Relaxed surfaces of Ho6TlGa2 (Immm)

Miller indices refer to the conventional cell with roughly a = 9.6 Å, b = 9.6 Å, c = 10.5 Å. A slab's termination, or an adsorbate's site, needn't be the most stable one. Unless it was free, the lattice is the bulk crystal's, which may come from another functional.

A (101) slab (16 Ga, 48 Ho and 8 Tl atoms), relaxed in r2SCAN:
72
Lattice="8.5692 0 0 2.2249 15.921 0 0 0 29.4675" pbc="T T F"
Tl 5.621 2.021 8.136
Ho 8.178 0.254 8.467
Ga 7.374 6.649 8.46
Ho 4.954 8.272 8.542
Ga 4.254 14.516 8.45
Ho 7.137 14.854 9.244
Ho 2.675 1.608 9.345
Ho 8.173 3.831 9.271
Ho 4.841 4.912 9.313
Ho 1.649 6.814 9.37
Ho 7.995 9.563 9.364
Ho 5.124 11.835 9.359
Ho 10.327 12.883 9.388
Ho 5.79 1.891 11.082
Tl 2.238 4.245 11.072
Ho 2.633 9.826 11.067
Tl 7.713 12.255 11.072
Ga 0.299 1.529 11.156
Ho 7.097 6.781 11.25
Ga 4.083 7.152 11.192
Ga 5.658 9.449 11.2
Ho 3.968 14.77 11.244
Ga 9.511 15.091 11.159
Ho 8.15 3.771 12.902
Ho 1.733 6.938 12.917
Ho 5.01 11.728 12.897
Ho 7.155 14.902 12.885
Ho 8.07 9.83 13.139
Ho 2.665 1.853 13.173
Ho 4.636 4.789 13.152
Ho 10.076 12.754 13.162
Ho 7.985 0.404 13.851
Ga 5.622 1.999 13.916
Ho 4.809 8.351 13.878
Ga 2.433 9.967 13.884
Tl 7.528 6.509 14.739
Tl 4.373 14.472 14.728
Ga 4.054 3.061 15.551
Ho 1.691 4.655 15.616
Ga 9.468 11.013 15.583
Ho 7.091 12.63 15.59
Ho 5.039 0.27 16.315
Ho 7.01 3.207 16.295
Ho 1.824 8.227 16.305
Ho 3.83 11.151 16.328
Ho 1.526 1.289 16.566
Ho 4.745 6.079 16.582
Ho 6.89 9.253 16.57
Ho 10.167 14.043 16.55
Ho 7.933 6.21 18.224
Ho 4.804 14.2 18.218
Ga 0.807 3.531 18.311
Ga 2.39 5.889 18.309
Ga 6.242 11.532 18.267
Ga 7.817 13.829 18.276
Tl 7.437 0.815 18.395
Ho 3.886 3.168 18.385
Tl 4.187 8.726 18.396
Ho 9.268 11.154 18.4
Ho 7 3.452 20.123
Ho 1.573 8.098 20.079
Ho 6.777 9.146 20.109
Ho 3.906 11.418 20.104
Ho 10.251 14.167 20.098
Ho 4.834 0.148 20.155
Ho 1.502 1.229 20.197
Ho 4.764 6.127 20.223
Ho 6.946 12.709 20.926
Ho 1.497 4.806 21.001
Ga 7.646 6.465 21.017
Ga 4.527 14.332 21.007
Tl 4.054 3.039 21.332

A (101) slab (8 Ga, 24 Ho and 4 Tl atoms), relaxed in r2SCAN with the first 13 atoms held:
36
Lattice="8.5692 0 0 3.1722 7.9605 0 0 0 28.6205" pbc="T T F"
Ho 4.897 0.972 12.894
Ho 2.716 4.189 12.894
Ho 7.803 3.176 13.161
Ho 5.839 6.073 13.161
Ga 8.78 5.953 13.884
Ho 11.14 7.553 13.887
Tl 2.139 1.45 14.734
Ho 4.88 3.308 15.581
Ga 7.24 4.908 15.584
Ho 10.181 4.789 16.306
Ho 8.217 7.685 16.306
Ho 7.951 1.928 16.573
Ho 4.735 6.672 16.573
Tl 8.787 5.957 8.142
Ga 2.024 1.372 8.466
Ho 11.354 7.698 8.482
Ho 4.88 1.067 9.259
Ho 2.798 4.138 9.259
Ho 8.042 3.071 9.37
Ho 5.83 6.334 9.37
Tl 5.383 3.65 11.08
Ho 8.957 6.073 11.069
Ga 7.261 0.82 11.174
Ho 1.703 1.154 11.237
Ga 3.449 6.442 11.174
Ho 2.578 1.748 18.213
Ga 5.591 2.106 18.275
Ga 4.026 4.414 18.275
Ho 7.067 4.791 18.418
Tl 10.591 7.181 18.352
Ho 8.01 1.764 20.121
Ho 10.267 4.525 20.107
Ho 4.604 6.788 20.121
Ho 8.004 7.863 20.107
Ho 4.721 3.201 20.931
Ga 2.305 1.563 21.019

A (110) slab (16 Ga, 48 Ho and 8 Tl atoms), relaxed in r2SCAN:
72
Lattice="10.4743 0 0 0 13.5653 0 0 0 28.9051" pbc="T T F"
Tl 0 6.685 7.851
Tl 0 0.343 8.225
Ho 0 3.531 8.402
Ho 5.237 10.854 8.442
Ho 2.795 1.333 9.088
Ho 7.679 1.333 9.088
Ho 2.571 8.204 9.071
Ho 7.903 8.204 9.071
Ho 1.846 11.604 9.647
Ho 8.629 11.604 9.647
Ho 3.334 4.809 9.674
Ho 7.14 4.809 9.674
Ga 0 9.166 9.983
Ga 5.237 2.501 10.106
Ho 0 6.138 10.833
Ho 5.237 12.975 10.893
Ga 3.979 10.23 11.022
Ga 6.496 10.23 11.022
Ga 1.277 3.409 11.064
Ga 9.198 3.409 11.064
Ho 0 0.666 11.325
Ho 5.237 7.434 11.34
Ga 5.237 4.43 11.989
Ga 0 11.225 12.044
Ho 1.874 8.868 12.403
Ho 8.6 8.868 12.403
Ho 3.37 2.085 12.465
Ho 7.104 2.085 12.465
Ho 2.727 5.467 13.08
Ho 7.747 5.467 13.08
Ho 2.52 12.25 13.095
Ho 7.955 12.25 13.095
Ho 0 3.17 13.803
Ho 5.237 9.996 13.806
Tl 0 0.036 14.435
Tl 0 6.864 14.415
Tl 5.237 0.063 14.49
Tl 5.237 6.891 14.47
Ho 5.237 3.757 15.102
Ho 0 10.497 15.099
Ho 2.51 1.46 15.825
Ho 7.964 1.46 15.825
Ho 2.718 8.242 15.81
Ho 7.757 8.242 15.81
Ho 1.867 4.842 16.44
Ho 8.607 4.842 16.44
Ho 3.363 11.624 16.502
Ho 7.111 11.624 16.502
Ga 0 2.497 16.916
Ga 5.237 9.268 16.861
Ho 5.237 6.261 17.58
Ho 0 13.058 17.565
Ga 3.961 3.518 17.841
Ga 6.514 3.518 17.841
Ga 1.258 10.262 17.883
Ga 9.216 10.262 17.883
Ho 0 7.517 18.012
Ho 5.237 0.789 18.072
Ga 0 4.426 18.799
Ga 5.237 11.326 18.922
Ho 1.903 2.118 19.231
Ho 8.571 2.118 19.231
Ho 3.391 8.888 19.258
Ho 7.083 8.888 19.258
Ho 2.442 5.594 19.817
Ho 8.032 5.594 19.817
Ho 2.666 12.288 19.834
Ho 7.808 12.288 19.834
Ho 5.237 3.396 20.503
Ho 0 9.639 20.463
Tl 5.237 6.584 20.68
Tl 5.237 0.242 21.054

A (100) slab (12 Ga, 36 Ho and 6 Tl atoms), relaxed in r2SCAN:
54
Lattice="9.6176 0 0 0 10.4743 0 0 0 29.1663" pbc="T T F"
Ho 1.812 0 7.943
Ho 7.806 0 7.943
Ho 0 3.264 7.942
Ho 0 7.21 7.942
Ga 1.398 5.237 9.735
Ga 8.219 5.237 9.735
Ho 2.893 2.734 9.76
Ho 6.725 2.734 9.76
Tl 4.809 5.237 9.848
Ho 2.893 7.741 9.76
Ho 6.725 7.741 9.76
Tl 4.809 0 9.852
Ga 0 1.247 9.87
Ga 0 9.227 9.87
Ho 0 3.385 11.726
Ho 0 7.09 11.726
Ho 1.795 0 11.938
Ho 7.823 0 11.938
Ho 3.034 5.237 12.473
Ho 6.584 5.237 12.473
Ho 4.809 1.918 12.644
Ho 4.809 8.556 12.644
Tl 0 0 14.583
Ga 3.43 0 14.583
Ga 6.188 0 14.583
Ho 1.936 2.5 14.583
Ho 7.681 2.5 14.583
Ga 4.809 3.992 14.583
Tl 0 5.237 14.583
Ga 4.809 6.483 14.583
Ho 1.936 7.974 14.583
Ho 7.681 7.974 14.583
Ho 4.809 1.918 16.522
Ho 4.809 8.556 16.522
Ho 3.034 5.237 16.694
Ho 6.584 5.237 16.694
Ho 1.795 0 17.228
Ho 7.823 0 17.228
Ho 0 3.385 17.44
Ho 0 7.09 17.44
Tl 4.809 0 19.314
Ga 0 1.247 19.296
Tl 4.809 5.237 19.318
Ga 0 9.227 19.296
Ho 2.893 2.734 19.406
Ho 6.725 2.734 19.406
Ga 1.398 5.237 19.431
Ga 8.219 5.237 19.431
Ho 2.893 7.741 19.406
Ho 6.725 7.741 19.406
Ho 1.812 0 21.223
Ho 7.806 0 21.223
Ho 0 3.264 21.225
Ho 0 7.21 21.225

A (011) slab (16 Ga, 48 Ho and 8 Tl atoms), relaxed in r2SCAN:
72
Lattice="8.5692 0 0 -2.1107 15.875 0 0 0 29.5084" pbc="T T F"
Tl 3.303 2.211 8.116
Ho 5.908 3.992 8.255
Ho 0.618 11.943 8.286
Ga -0.294 5.603 8.759
Ga 2.959 13.485 8.771
Ho 5.886 0.51 8.92
Ho 2.707 5.261 8.911
Ho 0.574 8.437 9.02
Ho 5.908 13.221 9.039
Ho 0.379 2.665 9.723
Ho 0.461 15.21 9.689
Ho 5.854 7.224 9.81
Ho 3.519 10.611 9.795
Ga 2.934 7.716 10.373
Ga 6.126 15.675 10.39
Ho 3.762 2.524 10.982
Ho 7.092 10.535 10.973
Tl 6.553 4.384 11.291
Tl 1.209 12.375 11.319
Ho 0.542 6.113 11.467
Ho 3.755 14.074 11.49
Ga 1.271 0.855 12.022
Ga 4.511 8.798 12.022
Ho 6.912 1.519 12.485
Ho 4.012 5.817 12.483
Ho 1.56 9.457 12.48
Ho -1.334 13.769 12.478
Ho 6.886 8.058 13.445
Ho 4.713 11.276 13.443
Ho 3.648 0.108 13.472
Ho 1.478 3.337 13.468
Ga 4.498 3.024 13.789
Ga -0.854 10.956 13.771
Ho 6.854 4.615 14.417
Ho 1.511 12.545 14.424
Tl 1.035 6.471 14.747
Tl 4.26 14.386 14.761
Ho 0.551 0.368 15.092
Ho 3.785 8.313 15.085
Ga 2.908 1.958 15.72
Ga 6.15 9.901 15.738
Ho 5.927 1.645 16.04
Ho 3.758 4.874 16.037
Ho 0.582 9.581 16.066
Ho -1.591 12.799 16.063
Ho 0.493 3.464 17.023
Ho 6.629 7.088 17.03
Ho 3.735 11.4 17.029
Ho 1.284 15.04 17.026
Ga 6.135 4.127 17.486
Ga 0.784 12.06 17.486
Ho 1.54 6.784 18.018
Ho 4.753 14.745 18.041
Tl 0.853 0.598 18.217
Tl 4.086 8.482 18.189
Ho 3.644 2.458 18.527
Ho 6.772 10.322 18.536
Ga 7.738 5.182 19.119
Ga 2.361 13.142 19.135
Ho 1.776 10.247 19.714
Ho -0.559 13.633 19.698
Ho 7.027 2.317 19.786
Ho 4.834 5.648 19.82
Ho -0.612 7.636 20.47
Ho 4.721 12.42 20.489
Ho 1.52 4.472 20.589
Ho 2.588 15.597 20.597
Ga 2.336 7.372 20.737
Ga 5.589 15.254 20.749
Ho 4.677 8.914 21.222
Ho 1.498 0.99 21.253
Tl 4.103 2.771 21.392

A (111) slab (16 Ga, 48 Ho and 8 Tl atoms), relaxed in r2SCAN:
72
Lattice="13.5653 0 0 6.7465 12.4785 0 0 0 25.5399" pbc="T T F"
Ga 9.007 11.171 7.826
Ho 15.453 6.966 7.852
Ga 16.999 9.37 7.891
Ho 9.958 4.673 8.09
Ho 4.672 0.414 8.256
Ho 1.416 1.435 8.327
Ho 8.208 1.459 8.281
Tl 6.834 4.418 8.503
Ho 8.795 8.294 8.526
Ho 6.129 10.566 8.486
Ho 5.282 7.172 8.592
Tl 13.558 4.332 8.743
Ho 14.188 10.356 8.679
Ho 12.117 7.355 8.952
Ga 16.943 11.681 8.989
Ho 3.679 4.035 9.077
Ga 11.098 10.076 9.163
Ho 11.553 1.75 9.279
Ga 9.165 3.115 10.506
Ga 3.421 1.486 10.61
Ho 8.775 11.449 10.743
Ho 16.767 9.133 10.806
Ho 8.186 5.844 11.014
Ho 6.178 2.691 11.125
Ho 15.009 5.911 11.093
Ho 11.546 4.873 11.261
Ho 8.882 0.222 11.38
Tl 13.616 8.745 11.362
Tl 6.765 8.777 11.361
Ho 12.218 11.624 11.413
Ho 14.24 2.438 11.613
Ho 18.979 11.824 11.726
Ho 10.428 8.459 11.901
Ga 3.461 3.597 12.014
Ho 4.835 6.1 12.004
Ga 11.178 2.009 12.231
Ga 15.989 7.492 13.309
Ho 8.767 3.401 13.536
Ga 10.14 5.904 13.526
Ho 3.173 1.043 13.639
Ho 14.935 10.156 13.814
Ho 12.927 7.064 13.927
Ho 8.13 10.356 14.126
Tl 6.836 0.724 14.179
Tl 13.551 0.757 14.178
Ho 18.285 9.279 14.16
Ho 15.621 4.628 14.278
Ho 12.157 3.59 14.447
Ho 7.424 6.81 14.415
Ho 5.416 3.658 14.525
Ho 10.399 0.368 14.734
Ho 11.572 10.531 14.797
Ga 10.181 8.016 14.93
Ga 4.437 6.387 15.034
Ho 15.614 7.751 16.261
Ga 9.249 11.904 16.377
Ho 9.922 5.466 16.463
Ho 1.484 2.146 16.588
Ga 16.97 10.299 16.551
Tl 13.609 5.17 16.797
Ho 8.319 2.33 16.948
Ho 19.725 11.624 16.861
Ho 4.806 1.207 17.014
Tl 6.767 5.083 17.037
Ho 14.219 11.414 17.054
Ho 12.185 8.067 17.213
Ho 5.393 8.043 17.259
Ho 8.929 9.087 17.284
Ho 3.643 4.828 17.45
Ga 10.168 0.131 17.649
Ho 11.713 2.536 17.688
Ga 11.34 10.809 17.714

A (121) slab (12 Ga, 36 Ho and 6 Tl atoms), relaxed in r2SCAN with the first 22 atoms held:
54
Lattice="8.5692 0 0 -1.0615 14.1458 0 0 0 27.6979" pbc="T T F"
Ho 4.796 10.162 11.645
Tl 5.397 0.405 11.734
Ho 4.937 4.794 11.823
Ho 7.86 2.384 12.078
Ho 6.96 12.889 12.388
Ga 5.653 7.537 12.893
Ho 8.008 5.855 13.151
Ho 2.647 7.397 13.245
Ho -0.505 9.512 13.16
Ga 2.436 10.24 13.243
Tl 2.196 4.043 13.722
Ho 1.746 0.689 14.198
Ga 0.895 11.991 14.2
Ho 4.954 2.23 14.293
Ho 3.836 12.719 14.283
Ga 7.309 0.548 14.55
Ho 4.941 9.342 15.055
Ho 5.102 5.701 15.365
Ho 8.025 3.291 15.62
Tl 7.565 7.68 15.709
Ho 7.104 12.069 15.798
Ho 1.458 9.66 16.053
Ho 2.723 2.78 7.83
Ho 4.827 5.426 8.574
Ga 3.576 0.281 8.986
Ho 5.975 2.138 9.081
Ho 0.594 0.027 9.304
Ga 0.3 2.89 9.328
Ho 4.746 12.555 9.293
Ga 7.296 4.738 10.125
Tl 7.597 10.935 10.084
Ho 1.634 5.453 10.22
Ho 7.013 7.675 10.272
Ho 1.757 9.275 10.297
Ga 4.013 7.4 10.501
Ho 2.765 2.095 11.082
Ho 1.848 12.529 11.382
Ho 1.623 6.055 16.351
Ga 0.31 0.671 16.863
Ho 2.682 2.652 17.06
Ga 5.623 3.37 17.159
Ho 5.745 0.499 17.251
Ho 1.576 12.913 17.309
Tl 4.438 11.325 17.471
Ho 7.164 9.605 18.131
Ga 4.05 5.167 18.179
Ho 3.792 8.064 18.164
Ho 7.011 5.802 18.348
Ga 0.801 7.74 18.518
Ho 8.085 2.467 19.04
Ho 7.077 13.226 19.143
Tl 2.155 0.882 19.594
Ho 1.603 5.102 19.57
Ho 4.671 2.762 19.789

A (211) slab (12 Ga, 36 Ho and 6 Tl atoms), relaxed in r2SCAN with the first 21 atoms held:
54
Lattice="8.5692 0 0 1.0044 14.1845 0 0 0 27.8776" pbc="T T F"
Ho 5.783 2.761 11.808
Tl 6.344 13.806 11.957
Ho 5.901 10.667 12.106
Ho 8.973 8.976 12.279
Ga 5.072 5.838 12.434
Ho 8.013 5.374 13.001
Ho 0.422 1.847 13.052
Ga 3.428 2.067 13.361
Ho 8.807 12.446 13.435
Ho 3.72 13.456 13.707
Tl 3.144 10.166 13.939
Ho 2.567 6.875 14.17
Ho 6.049 7.886 14.443
Ga 1.854 4.08 14.517
Ho 4.861 4.3 14.825
Ho 5.839 0.773 14.877
Ga 0.211 0.309 15.444
Ho 5.884 11.355 15.598
Ho 8.956 9.664 15.772
Tl 8.512 6.525 15.921
Ho 8.069 3.386 16.07
Ho 9.116 11.723 7.833
Ho 3.661 10.222 8.075
Ga 2.988 13.14 8.457
Ho 6.893 9.125 9.069
Ho 5.861 12.567 9.101
Ga 1.276 9.334 9.413
Ho 5.708 5.444 9.609
Ho 0.552 6.494 9.771
Ho 7.965 0.145 10.032
Tl 8.488 3.418 10.315
Ho 2.798 1.068 10.482
Ga 8.274 11.388 10.597
Ho 3.694 8.061 10.913
Ho 2.673 11.71 10.874
Ga 6.634 7.571 11.462
Ho 2.71 4.465 11.606
Ho 2.563 1.651 16.319
Ga 8.215 12.766 16.413
Ho 2.591 12.229 16.878
Ho 3.632 8.616 17.06
Ga 6.637 8.889 17.273
Ho 2.484 5.082 17.397
Tl 5.376 2.733 17.534
Ho 5.893 5.987 17.862
Ho 5.726 13.858 18.136
Ho 8.173 0.717 18.296
Ga 5.035 11.043 18.534
Ho 9.038 7.768 18.773
Ho 8.055 11.224 18.81
Ga 3.344 7.156 19.439
Tl 2.952 13.299 19.673
Ho 2.637 10.143 19.9
Ho 5.793 8.61 20.03

A (010) slab (12 Ga, 36 Ho and 6 Tl atoms), relaxed in r2SCAN with the first 23 atoms held:
54
Lattice="9.5665 0 0 0 10.4743 0 0 0 29.4191" pbc="T T F"
Ga 0 0 12.132
Ho 2.13 5.237 12.479
Ho 7.437 5.237 12.479
Ho 4.783 2.728 12.672
Ho 4.783 7.747 12.672
Ho 0 2.51 13.595
Ho 0 7.965 13.595
Ho 2.653 0 13.788
Ho 6.913 0 13.788
Ga 4.783 5.237 14.136
Tl 0 0 15.538
Ga 4.783 1.26 15.538
Ho 2.858 3.364 15.538
Ho 6.708 3.364 15.538
Tl 0 5.237 15.538
Ho 2.858 7.111 15.538
Ho 6.708 7.111 15.538
Ga 4.783 9.214 15.538
Ga 4.783 5.237 16.94
Ho 2.653 0 17.288
Ho 6.913 0 17.288
Ho 0 2.51 17.481
Ho 0 7.965 17.481
Ho 2.71 0 7.812
Ho 6.857 0 7.812
Ho 0 2.635 7.978
Ho 0 7.84 7.978
Ho 4.783 2.633 8.849
Ho 4.783 7.841 8.849
Ho 2.08 5.237 9
Ho 7.487 5.237 9
Ga 0 0 9.142
Tl 4.783 5.237 10.53
Ho 1.953 1.86 10.721
Ho 7.614 1.86 10.721
Ga 0 3.96 10.726
Ga 0 6.514 10.726
Ho 1.953 8.614 10.721
Ho 7.614 8.614 10.721
Tl 4.783 0 10.788
Ho 4.783 2.681 18.386
Ho 4.783 7.794 18.386
Ho 2.179 5.237 18.638
Ho 7.387 5.237 18.638
Ga 0 0 18.96
Tl 4.783 0 19.923
Ga 0 3.991 20.137
Ga 0 6.483 20.137
Tl 4.783 5.237 20.292
Ho 2.012 1.841 20.384
Ho 7.555 1.841 20.384
Ho 2.012 8.633 20.384
Ho 7.555 8.633 20.384
Ga 0 0 21.574

A (031) slab (16 Ga, 48 Ho and 8 Tl atoms), relaxed in r2SCAN with the first 29 atoms held:
72
Lattice="9.5665 0 0 -4.7833 16.4309 0 0 0 28.075" pbc="T T F"
Ho 1.925 3.199 11.72
Ho 7.641 3.199 11.72
Ho 4.783 9.384 11.859
Ho -2.653 12.318 12.128
Ho 2.653 12.318 12.128
Tl 4.783 1.407 12.268
Ho 2.13 6.927 12.408
Ho 7.437 6.927 12.408
Ho 0 9.862 12.678
Ho -2.858 16.047 12.817
Ho 2.858 16.047 12.817
Ho 4.783 4.584 13.328
Ga 4.783 14.036 13.432
Ga 0 1.818 13.609
Tl 0 12.83 13.801
Ga 4.783 7.412 13.993
Ga 4.783 11.625 14.17
Ho 0 4.646 14.274
Ho 2.858 9.614 14.785
Ho 6.708 9.614 14.785
Ho 0 15.799 14.924
Ho 2.653 2.303 15.194
Ho 6.913 2.303 15.194
Tl 0 7.823 15.334
Ho -2.653 13.342 15.474
Ho 2.653 13.342 15.474
Ho 4.783 16.277 15.743
Ho 2.858 6.031 15.882
Ho 6.708 6.031 15.882
Tl 4.783 16.113 7.844
Ga 0 15.465 8.26
Ho 0 2.869 8.748
Ho -2.028 13.444 8.669
Ho 2.028 13.444 8.669
Ho 1.981 5.783 9.163
Ho 7.585 5.783 9.163
Ho 2.578 0.49 9.326
Ho 6.989 0.49 9.326
Tl 4.783 11.505 9.59
Ho 4.783 3.455 9.787
Ho -2.023 9.676 9.824
Ho 2.023 9.676 9.824
Tl 4.783 6.629 10.228
Ga 0 7.679 10.342
Ga 0 11.805 10.303
Ho 4.783 14.502 10.395
Ga 0 1.001 10.924
Ho 0 14.704 11.112
Ga 0 5.218 11.179
Ga 4.783 4.011 16.53
Ho 0 10.921 16.486
Ga 4.783 8.241 16.707
Tl 0 2.888 16.908
Ga 0 13.776 17.05
Ho 4.783 11.193 17.244
Ga 4.783 1.587 17.254
Ho -1.981 15.984 17.847
Ho 1.981 15.984 17.847
Ho -2.147 8.737 18.118
Ho 2.147 8.737 18.118
Tl 4.783 14.167 18.112
Ho 0 5.812 18.171
Ho 2.625 3.329 18.599
Ho 6.941 3.329 18.599
Ho 4.783 6.105 18.705
Ho -1.854 12.455 19.009
Ho 1.854 12.455 19.009
Ho 0 0.927 19.415
Ga 0 10.136 19.358
Ga 0 14.693 19.618
Ho 4.783 1.058 20.149
Ga 0 3.688 20.064

A (112) slab (12 Ga, 36 Ho and 6 Tl atoms), relaxed in r2SCAN with the first 23 atoms held:
54
Lattice="8.5692 0 0 0.0571 13.5651 0 0 0 27.6032" pbc="T T F"
Ga 2.436 3.435 11.569
Ho 4.941 5.457 11.643
Ho 4.836 12.24 11.815
Ho 3.914 8.854 11.918
Ga 0.907 9.23 11.962
Ho 1.458 6.182 12.398
Ho 1.873 0.695 12.735
Ga 2.481 11.212 13.171
Ho 8.044 11.588 13.215
Ho 7.121 8.202 13.318
Ho 6.96 1.42 13.49
Ga 0.895 3.442 13.564
Ho 3.836 3.168 14.243
Ho 7.104 4.809 14.395
Tl 4.336 0.054 14.639
Tl 4.364 6.836 14.639
Ho 1.624 8.864 14.883
Ho 4.892 10.505 15.035
Ga 7.833 10.231 15.714
Ho 1.769 12.253 15.788
Ho 1.607 5.471 15.96
Ho 0.684 2.085 16.063
Ga 6.247 2.461 16.107
Ga 4.187 2.199 7.888
Ho 8.117 5.423 7.923
Ho 7.033 1.994 8.055
Ho 4.792 12.929 8.456
Ho 5.024 7.408 8.74
Ga 5.635 4.396 8.882
Ho 2.707 4.747 9.037
Ho 1.742 1.518 9.302
Ho 1.662 8.191 9.277
Ga 4.195 10.181 9.272
Ho 7.037 10.05 10.163
Ho 1.811 11.576 10.3
Tl 7.552 6.944 10.522
Tl 7.641 13.545 10.481
Ho 4.793 2.035 10.775
Ho 8.062 3.761 10.917
Ho 6.861 12.984 16.65
Ho 7.191 7.461 16.794
Ga 7.812 4.427 17.308
Ho 4.745 4.817 17.376
Ho 3.842 1.527 17.556
Ga 6.207 10.123 17.732
Ho 3.872 8.238 17.793
Ho 0.584 10.144 18.304
Tl 1.086 0.054 18.461
Ho 3.969 11.76 18.462
Tl 1.168 6.984 18.674
Ho 7.048 2.052 19.021
Ho 1.704 3.923 19.116
Ho 6.873 5.561 19.728
Ga 4.641 3.442 19.792
